Relaxed structures from a DFT study of interstitial C at the Lomer edge dislocation in Si (Fd-3m)

They can include metastable forms and reference structures, such as a clean host or a free molecule. Learned potentials proposed many of the starting structures, and made any amorphous part.

The defect in the dipole's cell (CSi560, charge -1, net moment 0.9 μB), relaxed in r2SCAN:
561
Lattice="19.118 -19.3038 -1.9265 19.1181 19.3038 1.9234 0 0 15.3992" pbc="T T T"
Si 26.788 -0.711 -0.073
Si 19.152 -17.243 -0.002
Si 21.186 -15.868 -0.003
Si 17.328 -15.843 -0.002
Si 15.881 -11.677 -0.002
Si 19.618 -11.744 -0.002
Si 23.465 -11.742 -0.003
Si 12.105 -11.556 -0.002
Si 21.548 -10.355 -0.003
Si 25.45 -10.383 -0.003
Si 10.187 -10.271 -0.001
Si 14.035 -10.294 -0.002
Si 17.775 -10.32 -0.002
Si 8.278 -6.455 -0.001
Si 12.125 -6.457 -0.001
Si 15.835 -6.304 -0.001
Si 19.542 -6.2 -0.003
Si 23.406 -6.184 -0.006
Si 27.36 -6.064 -0.007
Si 31.283 -6.059 -0.006
Si 10.202 -5.225 -0.001
Si 6.495 -5.006 0
Si 13.911 -5.01 -0.001
Si 17.596 -4.815 -0.001
Si 21.413 -4.82 -0.005
Si 25.306 -4.769 -0.011
Si 33.331 -4.74 -0.003
Si 29.328 -4.61 -0.012
Si 9.019 -1.231 -0.001
Si 11.405 -1.231 0
Si 5.41 -0.756 0
Si 15.017 -0.751 0.001
Si 1.526 -0.7 0.001
Si 18.908 -0.69 0.009
Si 22.758 -0.7 0.007
Si 35.877 -0.66 -0.001
Si 31.919 -0.544 0
Si 18.826 -18.589 1.923
Si 17.553 -14.487 1.921
Si 21.38 -14.499 1.921
Si 19.513 -13.113 1.921
Si 23.388 -13.144 1.921
Si 15.801 -12.993 1.921
Si 10.194 -8.993 1.926
Si 14.045 -9.007 1.923
Si 17.783 -8.983 1.923
Si 21.553 -8.965 1.922
Si 25.452 -8.951 1.922
Si 29.317 -8.944 1.922
Si 8.262 -7.729 1.925
Si 12.129 -7.733 1.924
Si 15.894 -7.62 1.924
Si 19.633 -7.567 1.923
Si 23.477 -7.583 1.922
Si 27.383 -7.505 1.922
Si 10.207 -3.98 1.925
Si 6.592 -3.705 1.924
Si 13.827 -3.706 1.924
Si 17.419 -3.455 1.923
Si 21.238 -3.456 1.923
Si 25.191 -3.386 1.922
Si 33.455 -3.343 1.923
Si 29.337 -3.167 1.923
Si 8.519 -2.464 1.924
Si 11.899 -2.467 1.924
Si 4.988 -2.089 1.925
Si 15.433 -2.089 1.923
Si 19.236 -2.051 1.924
Si 23.094 -2.059 1.923
Si 27.118 -1.981 1.922
Si 35.555 -2.018 1.922
Si 31.553 -1.907 1.922
Si 24.703 1.556 1.928
Si 7.942 1.9 1.924
Si 12.485 1.899 1.924
Si 3.919 2.026 1.924
Si 16.513 2.038 1.923
Si 20.431 2.11 1.924
Si 34.432 2.108 1.921
Si 27.305 2.37 1.922
Si 30.85 2.519 1.922
Si 10.21 3.11 1.924
C 23.797 3.066 1.927
Si 6.037 3.34 1.924
Si 14.384 3.35 1.924
Si 18.364 3.46 1.924
Si 22.119 3.685 1.923
Si 32.817 3.731 1.921
Si 29.048 3.942 1.922
Si 25.372 3.954 1.922
Si 8.26 7.473 1.924
Si 12.135 7.475 1.924
Si 16.039 7.574 1.924
Si 19.858 7.605 1.923
Si 23.602 7.645 1.923
Si 27.367 7.78 1.922
Si 10.199 8.914 1.924
Si 14.059 8.93 1.924
Si 17.94 8.986 1.924
Si 21.715 9.01 1.923
Si 25.442 9.036 1.923
Si 23.682 13.014 1.923
Si 16.106 13.144 1.924
Si 19.972 13.125 1.923
Si 18.105 14.508 1.924
Si 21.925 14.502 1.923
Si 19.182 -17.246 3.847
Si 21.204 -15.868 3.846
Si 17.369 -15.843 3.846
Si 15.879 -11.68 3.846
Si 19.617 -11.745 3.846
Si 23.465 -11.743 3.846
Si 12.098 -11.569 3.836
Si 21.547 -10.356 3.846
Si 25.451 -10.383 3.847
Si 14.028 -10.303 3.841
Si 17.774 -10.321 3.847
Si 12.125 -6.458 3.85
Si 15.836 -6.304 3.848
Si 19.542 -6.2 3.849
Si 23.406 -6.185 3.85
Si 10.203 -5.226 3.849
Si 6.496 -5.006 3.849
Si 13.911 -5.01 3.848
Si 17.597 -4.815 3.847
Si 33.33 -4.74 3.849
Si 9.019 -1.23 3.848
Si 11.405 -1.23 3.848
Si 5.41 -0.754 3.848
Si 15.017 -0.75 3.845
Si 1.526 -0.699 3.848
Si 18.909 -0.69 3.839
Si 22.759 -0.701 3.84
Si 35.877 -0.659 3.844
Si 31.919 -0.542 3.844
Si 12.877 0.55 3.848
Si 7.55 0.55 3.848
Si 3.595 0.673 3.849
Si 16.835 0.677 3.844
Si 20.73 0.732 3.836
Si 34.057 0.765 3.847
Si 28.072 1.208 3.849
Si 30.452 1.25 3.839
Si 10.2 4.569 3.849
Si 6.167 4.737 3.848
Si 14.228 4.744 3.849
Si 18.118 4.826 3.849
Si 32.986 5.027 3.844
Si 29.247 5.22 3.832
Si 8.235 6.026 3.848
Si 12.164 6.028 3.848
Si 16.115 6.172 3.849
Si 31.184 6.45 3.83
Si 21.719 10.343 3.849
Si 14.06 10.362 3.85
Si 23.61 11.703 3.85
Si 12.135 11.803 3.849
Si 19.872 11.76 3.849
Si 18.284 15.878 3.849
Si 22.116 15.857 3.849
Si 20.301 17.259 3.848
Si 10.192 -10.267 3.857
Si 8.279 -6.456 3.851
Si 27.36 -6.064 3.851
Si 31.283 -6.06 3.851
Si 21.413 -4.821 3.85
Si 25.307 -4.769 3.855
Si 29.328 -4.611 3.856
Si 26.791 -0.713 3.918
Si 21.846 4.917 3.884
Si 25.598 5.102 3.912
Si 19.926 6.28 3.877
Si 23.644 6.359 3.874
Si 27.382 6.532 3.865
Si 25.453 10.317 3.85
Si 17.947 10.367 3.853
Si 16.029 11.745 3.851
Si 24.724 0.524 3.996
Si 24.116 2.075 5.742
Si 22.122 3.468 5.742
Si 18.838 -18.588 5.773
Si 17.564 -14.486 5.771
Si 21.386 -14.498 5.771
Si 19.52 -13.111 5.771
Si 23.392 -13.144 5.771
Si 15.811 -12.993 5.771
Si 10.198 -8.991 5.781
Si 14.043 -9.013 5.768
Si 17.781 -8.985 5.773
Si 21.551 -8.967 5.772
Si 25.451 -8.953 5.773
Si 29.317 -8.946 5.774
Si 8.265 -7.727 5.778
Si 12.132 -7.731 5.777
Si 15.891 -7.624 5.77
Si 19.631 -7.569 5.773
Si 23.474 -7.587 5.774
Si 27.382 -7.509 5.775
Si 10.208 -3.977 5.772
Si 6.592 -3.702 5.772
Si 13.827 -3.703 5.771
Si 17.418 -3.452 5.769
Si 21.235 -3.449 5.774
Si 25.187 -3.378 5.785
Si 33.454 -3.337 5.771
Si 29.347 -3.173 5.801
Si 8.518 -2.463 5.772
Si 11.899 -2.465 5.773
Si 4.988 -2.086 5.774
Si 15.432 -2.085 5.77
Si 19.231 -2.041 5.768
Si 23.083 -2.04 5.781
Si 27.137 -1.996 5.84
Si 35.556 -2.013 5.771
Si 31.557 -1.898 5.775
Si 7.944 1.899 5.773
Si 12.472 1.897 5.772
Si 3.931 2.025 5.773
Si 16.475 2.024 5.77
Si 20.325 2.052 5.769
Si 34.498 2.1 5.769
Si 27.603 2.459 5.774
Si 30.975 2.479 5.763
Si 10.207 3.108 5.773
Si 6.043 3.341 5.773
Si 14.365 3.347 5.772
Si 18.311 3.447 5.768
Si 25.691 3.715 5.771
Si 32.899 3.722 5.767
Si 29.281 3.988 5.769
Si 8.26 7.472 5.773
Si 12.135 7.474 5.774
Si 16.039 7.573 5.776
Si 19.852 7.615 5.801
Si 23.6 7.666 5.791
Si 27.374 7.788 5.794
Si 10.199 8.913 5.774
Si 14.059 8.929 5.775
Si 17.934 8.991 5.789
Si 21.709 9.019 5.783
Si 25.447 9.044 5.783
Si 23.683 13.015 5.774
Si 16.106 13.144 5.777
Si 19.973 13.125 5.775
Si 18.106 14.508 5.774
Si 21.926 14.503 5.774
Si 19.188 -17.246 7.698
Si 21.207 -15.867 7.697
Si 17.376 -15.841 7.697
Si 15.882 -11.681 7.698
Si 19.619 -11.745 7.697
Si 23.466 -11.744 7.697
Si 12.114 -11.555 7.698
Si 21.548 -10.357 7.697
Si 25.451 -10.386 7.697
Si 10.187 -10.283 7.699
Si 14.04 -10.292 7.699
Si 17.775 -10.322 7.698
Si 12.13 -6.451 7.697
Si 8.281 -6.448 7.699
Si 15.833 -6.307 7.696
Si 19.54 -6.199 7.697
Si 23.401 -6.188 7.7
Si 27.357 -6.065 7.702
Si 31.286 -6.064 7.706
Si 10.206 -5.221 7.698
Si 6.497 -5.001 7.698
Si 13.915 -5.005 7.697
Si 17.594 -4.816 7.695
Si 21.41 -4.818 7.7
Si 25.298 -4.773 7.705
Si 33.326 -4.734 7.698
Si 29.332 -4.619 7.715
Si 9.017 -1.232 7.698
Si 11.401 -1.233 7.699
Si 5.413 -0.755 7.699
Si 15 -0.756 7.697
Si 1.533 -0.7 7.699
Si 18.867 -0.705 7.697
Si 22.733 -0.674 7.696
Si 35.891 -0.661 7.696
Si 26.674 -0.571 7.702
Si 31.947 -0.544 7.698
Si 12.867 0.549 7.698
Si 7.551 0.55 7.698
Si 3.6 0.673 7.699
Si 16.811 0.673 7.697
Si 20.68 0.71 7.696
Si 24.539 0.759 7.691
Si 34.081 0.769 7.697
Si 28.113 1.232 7.7
Si 30.493 1.248 7.696
Si 10.202 4.567 7.698
Si 6.17 4.736 7.698
Si 14.23 4.741 7.698
Si 18.121 4.811 7.697
Si 21.934 4.813 7.686
Si 25.593 5.025 7.695
Si 32.999 5.025 7.693
Si 29.293 5.236 7.695
Si 8.237 6.024 7.698
Si 12.167 6.027 7.698
Si 16.122 6.167 7.698
Si 19.981 6.204 7.695
Si 23.672 6.323 7.696
Si 27.377 6.478 7.697
Si 31.214 6.472 7.695
Si 21.719 10.348 7.706
Si 25.455 10.321 7.707
Si 14.061 10.36 7.701
Si 17.945 10.371 7.711
Si 16.027 11.748 7.706
Si 23.611 11.707 7.703
Si 12.136 11.8 7.703
Si 19.871 11.762 7.703
Si 18.284 15.882 7.697
Si 22.116 15.862 7.697
Si 20.302 17.263 7.697
Si 18.838 -18.588 9.623
Si 17.564 -14.486 9.624
Si 21.386 -14.499 9.623
Si 19.52 -13.112 9.623
Si 23.392 -13.145 9.622
Si 15.811 -12.993 9.625
Si 10.199 -8.989 9.615
Si 14.044 -9.011 9.628
Si 17.78 -8.984 9.623
Si 21.549 -8.969 9.622
Si 25.45 -8.955 9.622
Si 29.318 -8.949 9.622
Si 8.265 -7.727 9.62
Si 12.133 -7.729 9.619
Si 15.892 -7.621 9.626
Si 19.631 -7.568 9.623
Si 23.472 -7.591 9.622
Si 27.381 -7.512 9.622
Si 10.206 -3.978 9.624
Si 6.591 -3.703 9.624
Si 13.824 -3.705 9.624
Si 17.409 -3.458 9.622
Si 21.23 -3.443 9.622
Si 25.169 -3.367 9.622
Si 33.454 -3.338 9.623
Si 29.317 -3.137 9.622
Si 8.517 -2.464 9.623
Si 11.897 -2.466 9.624
Si 4.988 -2.086 9.625
Si 15.426 -2.087 9.623
Si 19.218 -2.049 9.622
Si 23.074 -2.028 9.623
Si 35.559 -2.013 9.622
Si 27.064 -1.919 9.622
Si 31.556 -1.898 9.622
Si 7.945 1.899 9.624
Si 12.468 1.897 9.624
Si 3.934 2.025 9.624
Si 16.469 2.023 9.623
Si 20.32 2.049 9.623
Si 24.102 2.09 9.624
Si 34.507 2.103 9.621
Si 27.609 2.472 9.621
Si 30.99 2.481 9.622
Si 10.206 3.108 9.624
Si 6.044 3.341 9.623
Si 14.362 3.347 9.624
Si 18.306 3.443 9.624
Si 22.119 3.468 9.624
Si 25.69 3.723 9.621
Si 32.91 3.727 9.622
Si 29.295 3.989 9.622
Si 8.261 7.47 9.623
Si 12.139 7.471 9.624
Si 16.046 7.566 9.623
Si 19.883 7.567 9.623
Si 23.608 7.633 9.623
Si 27.371 7.754 9.623
Si 10.201 8.91 9.624
Si 14.066 8.924 9.623
Si 17.956 8.964 9.624
Si 21.72 9 9.622
Si 25.451 9.023 9.623
Si 23.682 13.023 9.622
Si 19.971 13.133 9.623
Si 16.101 13.154 9.623
Si 18.103 14.514 9.623
Si 21.925 14.509 9.622
Si 19.182 -17.246 11.549
Si 21.204 -15.868 11.548
Si 17.369 -15.843 11.548
Si 15.878 -11.68 11.55
Si 19.616 -11.746 11.549
Si 23.464 -11.744 11.547
Si 21.546 -10.358 11.548
Si 25.45 -10.386 11.547
Si 10.192 -10.265 11.539
Si 17.773 -10.321 11.549
Si 8.278 -6.455 11.547
Si 12.125 -6.457 11.547
Si 19.54 -6.198 11.547
Si 23.401 -6.187 11.543
Si 27.358 -6.064 11.542
Si 31.287 -6.065 11.537
Si 10.202 -5.225 11.548
Si 6.495 -5.005 11.548
Si 13.911 -5.009 11.549
Si 21.41 -4.817 11.544
Si 25.299 -4.772 11.539
Si 33.331 -4.739 11.545
Si 29.333 -4.62 11.529
Si 9.017 -1.232 11.549
Si 11.4 -1.232 11.55
Si 5.412 -0.755 11.55
Si 15 -0.755 11.549
Si 1.533 -0.7 11.55
Si 18.867 -0.705 11.549
Si 22.733 -0.673 11.549
Si 35.891 -0.661 11.547
Si 26.673 -0.571 11.543
Si 31.948 -0.544 11.546
Si 12.867 0.549 11.549
Si 7.551 0.55 11.549
Si 3.6 0.673 11.549
Si 34.081 0.769 11.546
Si 28.113 1.232 11.542
Si 30.493 1.248 11.549
Si 10.202 4.566 11.549
Si 6.17 4.736 11.549
Si 14.23 4.74 11.55
Si 18.121 4.812 11.55
Si 25.594 5.025 11.548
Si 32.999 5.025 11.55
Si 29.293 5.236 11.549
Si 8.237 6.024 11.549
Si 12.167 6.026 11.549
Si 16.122 6.167 11.549
Si 23.671 6.323 11.549
Si 27.377 6.478 11.548
Si 31.214 6.472 11.549
Si 21.72 10.349 11.538
Si 25.455 10.322 11.538
Si 14.066 10.354 11.547
Si 17.945 10.372 11.536
Si 16.027 11.748 11.542
Si 23.611 11.707 11.542
Si 12.143 11.79 11.548
Si 19.871 11.763 11.543
Si 18.285 15.881 11.549
Si 22.116 15.861 11.549
Si 20.303 17.262 11.548
Si 12.098 -11.569 11.56
Si 14.028 -10.302 11.555
Si 15.836 -6.302 11.55
Si 17.596 -4.811 11.55
Si 16.811 0.673 11.55
Si 20.68 0.709 11.55
Si 24.539 0.761 11.559
Si 21.934 4.813 11.562
Si 19.981 6.204 11.552
Si 29.348 -3.173 13.443
Si 27.136 -1.995 13.405
Si 19.851 7.616 13.444
Si 27.374 7.789 13.45
Si 18.827 -18.59 13.473
Si 17.553 -14.487 13.474
Si 21.38 -14.499 13.473
Si 19.513 -13.113 13.474
Si 23.388 -13.145 13.473
Si 15.801 -12.992 13.475
Si 10.194 -8.993 13.471
Si 14.045 -9.007 13.473
Si 17.781 -8.983 13.472
Si 21.551 -8.967 13.471
Si 25.451 -8.952 13.47
Si 29.317 -8.946 13.47
Si 8.262 -7.729 13.473
Si 12.129 -7.732 13.473
Si 15.893 -7.62 13.473
Si 19.632 -7.567 13.471
Si 23.474 -7.586 13.47
Si 27.382 -7.508 13.468
Si 10.207 -3.98 13.474
Si 6.591 -3.705 13.474
Si 13.826 -3.705 13.475
Si 17.418 -3.451 13.477
Si 21.234 -3.448 13.47
Si 25.187 -3.377 13.458
Si 33.457 -3.34 13.472
Si 8.518 -2.465 13.474
Si 11.898 -2.467 13.475
Si 4.988 -2.088 13.474
Si 15.431 -2.086 13.475
Si 19.231 -2.04 13.479
Si 23.083 -2.039 13.464
Si 35.558 -2.015 13.471
Si 31.558 -1.9 13.467
Si 7.944 1.899 13.474
Si 12.471 1.897 13.475
Si 3.931 2.025 13.475
Si 16.475 2.025 13.477
Si 20.324 2.051 13.477
Si 24.116 2.077 13.509
Si 34.498 2.1 13.473
Si 27.604 2.458 13.468
Si 30.975 2.479 13.481
Si 10.207 3.108 13.475
Si 6.043 3.34 13.474
Si 14.365 3.347 13.476
Si 18.31 3.447 13.479
Si 22.121 3.467 13.505
Si 25.692 3.716 13.471
Si 32.899 3.722 13.476
Si 29.281 3.988 13.476
Si 8.26 7.47 13.474
Si 12.136 7.472 13.474
Si 16.041 7.571 13.472
Si 23.6 7.665 13.455
Si 10.199 8.91 13.473
Si 14.062 8.925 13.474
Si 17.934 8.992 13.457
Si 21.709 9.019 13.461
Si 25.447 9.044 13.463
Si 23.682 13.015 13.47
Si 16.106 13.145 13.471
Si 19.973 13.126 13.471
Si 18.106 14.509 13.472
Si 21.926 14.504 13.472
Si 24.721 0.528 15.256
Si 25.598 5.102 15.332
Si 7.549 0.549 15.399
Si 12.876 0.549 15.399
Si 3.595 0.672 15.399
Si 16.835 0.677 15.402
Si 20.729 0.733 15.411
Si 34.058 0.764 15.395
Si 28.072 1.207 15.394
Si 30.452 1.249 15.405
Si 10.2 4.568 15.399
Si 6.166 4.736 15.399
Si 14.228 4.744 15.399
Si 18.119 4.826 15.397
Si 21.846 4.916 15.362
Si 32.986 5.027 15.399
Si 29.246 5.22 15.412
Si 8.234 6.025 15.399
Si 12.164 6.028 15.4
Si 16.116 6.171 15.399
Si 19.927 6.281 15.367
Si 23.643 6.358 15.372
Si 31.184 6.45 15.412
Si 27.382 6.533 15.378
Si 21.719 10.343 15.395
Si 25.453 10.317 15.395
Si 14.061 10.361 15.397
Si 17.947 10.367 15.394
Si 16.029 11.745 15.396
Si 23.61 11.704 15.395
Si 12.137 11.801 15.395
Si 19.872 11.76 15.396
Si 18.285 15.879 15.399
Si 22.116 15.858 15.398
Si 20.302 17.26 15.398
